Relaxed structures: Pm-3m SrTiO3(110) on Fd-3m MgAl2O4(110)

2 cells of SrTiO3(110) on 1 of MgAl2O4(110), with [1-10] along [1-10]; the film is strained by +3.3% and +3.3% in the plane and −1.8% along its normal. The learned potential PET-MAD placed the film on the substrate, for up to three pairs of terminations. DFT then relaxed up to 6 Å on each side of the interface, with the rest of the substrate held and the rest of the film rigid, and the same atoms of each slab alone.

The interface (28 Al, 14 Mg, 98 O, 14 Sr and 14 Ti atoms), relaxed in r2SCAN+rVV10:
168
Lattice="5.7005 0 0 0 8.0617 0 0 0 51.84" pbc="T T F"
O 3.697 4.549 6.567
O 2.929 1.198 6.772
Al 3.006 3.001 6.9
O 1.476 2.97 7.83
Mg 5.477 4.125 7.819
Mg 2.95 5.984 7.766
Al 1.571 0.89 8.046
O 1.402 7.169 7.975
O 4.378 7.204 8.083
Al 4.166 0.88 8.188
O 4.21 2.736 8.231
O 0.067 0.906 9.107
Al 0.059 6.991 9.259
O 2.78 1.151 9.389
Al 2.868 3.035 9.534
O 2.862 4.902 9.515
O 0.004 5.119 9.487
Mg 0.008 1.99 10.771
O 1.563 3.14 10.829
Al 1.419 5.048 10.795
Al 4.286 5.063 10.808
O 1.259 6.923 10.8
O 4.456 6.942 10.82
O 4.139 3.13 10.88
Mg 2.849 7.974 10.874
O 2.85 4.93 12.082
O 0 5.147 12.082
Al 2.85 3.023 12.236
Al 0 7.054 12.236
O 0 0.899 12.389
O 2.85 1.116 12.389
Al 1.425 1.008 13.661
Al 4.275 1.008 13.661
O 1.578 2.915 13.661
O 4.122 2.915 13.661
Mg 0 4.031 13.661
Mg 2.85 6.046 13.661
O 1.272 7.162 13.661
O 4.429 7.162 13.661
O 0 0.899 14.933
O 2.85 1.116 14.933
Al 2.85 3.023 15.086
Al 0 7.054 15.086
O 2.85 4.93 15.239
O 0 5.147 15.239
Mg 2.85 0 16.511
Mg 0 2.015 16.511
O 1.578 3.131 16.511
O 4.122 3.131 16.511
Al 1.425 5.039 16.511
Al 4.275 5.039 16.511
O 1.272 6.946 16.511
O 4.429 6.946 16.511
O 2.85 4.93 17.783
O 0 5.147 17.783
Al 2.85 3.023 17.936
Al 0 7.054 17.936
O 0 0.899 18.089
O 2.85 1.116 18.089
Al 1.425 1.008 19.361
Al 4.275 1.008 19.361
O 1.578 2.915 19.361
O 4.122 2.915 19.361
Mg 0 4.031 19.361
Mg 2.85 6.046 19.361
O 1.272 7.162 19.361
O 4.429 7.162 19.361
O 0 0.899 20.633
O 2.85 1.116 20.633
Al 2.85 3.023 20.786
Al 0 7.054 20.786
O 2.85 4.93 20.94
O 0 5.147 20.94
Mg 5.694 2 22.23
O 1.568 3.128 22.206
O 4.128 3.133 22.189
Al 1.416 5.051 22.213
Al 4.277 5.052 22.206
O 1.261 6.949 22.235
O 4.438 6.941 22.19
Mg 2.857 8.039 22.216
O 2.84 4.903 23.482
O 5.698 5.138 23.504
Al 2.858 3.019 23.565
Al 5.668 7.034 23.727
O 2.838 1.162 23.762
O 5.694 0.942 23.871
O 4.31 7.197 24.919
Al 1.455 0.967 24.972
O 4.123 2.91 24.993
Mg 2.825 6.064 25.034
Al 4.263 0.921 25.092
O 1.496 2.877 25.124
Mg 5.672 4.113 25.131
O 1.283 7.219 25.076
Al 2.917 3.087 26.269
O 2.703 1.109 26.351
O 2.545 4.844 26.558
O 5.255 1.039 26.708
O 5.265 4.849 26.9
Sr 0.838 6.962 27.569
Ti 3.794 0.872 28.033
O 3.482 2.933 27.98
Ti 3.82 5.104 28.015
O 3.812 6.99 28.092
Sr 0.645 2.972 28.211
O 2.11 0.815 29.181
O 2.112 5.045 29.282
O 4.987 1.073 29.415
O 4.968 4.81 29.515
Ti 0.904 0.984 30.7
O 0.944 2.867 30.726
Sr 3.663 3.007 30.749
Ti 0.875 5.108 30.679
O 0.718 6.961 30.726
Sr 3.739 6.992 30.759
O 2.311 0.866 31.996
O 2.279 4.998 32.029
O 5.142 0.935 32.076
O 5.128 4.933 32.116
Ti 3.719 0.935 33.412
Sr 0.869 2.951 33.412
O 3.719 2.951 33.412
Ti 3.719 4.966 33.412
Sr 0.869 6.982 33.412
O 3.719 6.982 33.412
O 2.294 0.935 34.767
O 5.144 0.935 34.767
O 2.294 4.966 34.767
O 5.144 4.966 34.767
Ti 0.869 0.935 36.121
O 0.869 2.951 36.121
Sr 3.719 2.951 36.121
Ti 0.869 4.966 36.121
O 0.869 6.982 36.121
Sr 3.719 6.982 36.121
O 2.294 0.935 37.476
O 5.144 0.935 37.476
O 2.294 4.966 37.476
O 5.144 4.966 37.476
Ti 3.719 0.935 38.831
Sr 0.869 2.951 38.831
O 3.719 2.951 38.831
Ti 3.719 4.966 38.831
Sr 0.869 6.982 38.831
O 3.719 6.982 38.831
O 2.294 0.935 40.186
O 5.144 0.935 40.186
O 2.294 4.966 40.186
O 5.144 4.966 40.186
Ti 0.932 0.838 41.549
Sr 3.773 2.919 41.506
O 0.851 2.984 41.537
Ti 0.932 4.869 41.549
Sr 3.773 6.95 41.506
O 0.851 7.014 41.537
O 4.923 0.932 42.712
O 4.923 4.963 42.712
O 2.005 0.942 43.072
O 2.005 4.973 43.072
Ti 3.983 0.906 44.241
Sr 0.917 2.928 44.244
Ti 3.983 4.937 44.241
Sr 0.917 6.959 44.244
O 3.566 2.958 44.282
O 3.566 6.989 44.282
O 5.364 0.924 45.292
O 5.364 4.955 45.292

The strained slab of Pm-3m SrTiO3(110) alone (42 O, 14 Sr and 14 Ti atoms), relaxed in r2SCAN+rVV10:
70
Lattice="5.7005 0 0 0 8.0617 0 0 0 32" pbc="T T F"
O 5.272 0.938 6.851
O 5.272 4.969 6.851
Ti 3.904 0.952 7.92
O 3.519 2.941 7.89
Sr 0.836 2.963 7.856
Ti 3.904 4.983 7.919
Sr 0.836 6.994 7.856
O 3.519 6.972 7.89
O 1.925 0.926 8.995
O 1.925 4.957 8.995
O 4.854 0.932 9.449
O 4.854 4.962 9.449
Ti 0.898 1.022 10.552
O 0.806 2.913 10.566
Sr 3.733 2.973 10.623
Ti 0.898 5.053 10.552
O 0.806 6.944 10.566
Sr 3.733 7.003 10.623
O 2.322 0.928 11.833
O 2.322 4.959 11.833
O 5.16 0.92 12.001
O 5.16 4.951 12.001
Ti 3.724 0.937 13.279
Sr 0.874 2.952 13.279
O 3.724 2.952 13.279
Ti 3.724 4.968 13.279
Sr 0.874 6.983 13.279
O 3.724 6.983 13.279
O 2.299 0.937 14.634
O 5.149 0.937 14.634
O 2.299 4.968 14.634
O 5.149 4.968 14.634
Ti 0.874 0.937 15.988
O 0.874 2.952 15.988
Sr 3.724 2.952 15.988
Ti 0.874 4.968 15.988
O 0.874 6.983 15.988
Sr 3.724 6.983 15.988
O 2.299 0.937 17.343
O 5.149 0.937 17.343
O 2.299 4.968 17.343
O 5.149 4.968 17.343
Ti 3.724 0.937 18.698
Sr 0.874 2.952 18.698
O 3.724 2.952 18.698
Ti 3.724 4.968 18.698
Sr 0.874 6.983 18.698
O 3.724 6.983 18.698
O 2.299 0.937 20.053
O 5.149 0.937 20.053
O 2.299 4.968 20.053
O 5.149 4.968 20.053
Ti 0.938 0.84 21.416
Sr 3.779 2.921 21.373
O 0.856 2.985 21.404
Ti 0.938 4.87 21.416
O 0.856 7.016 21.404
Sr 3.779 6.952 21.373
O 4.929 0.934 22.579
O 4.929 4.965 22.579
O 2.01 0.944 22.939
O 2.01 4.975 22.939
Ti 3.989 0.908 24.108
Sr 0.922 2.93 24.111
O 3.571 2.96 24.149
Ti 3.989 4.939 24.108
Sr 0.922 6.96 24.111
O 3.571 6.991 24.149
O 5.369 0.926 25.159
O 5.369 4.957 25.159
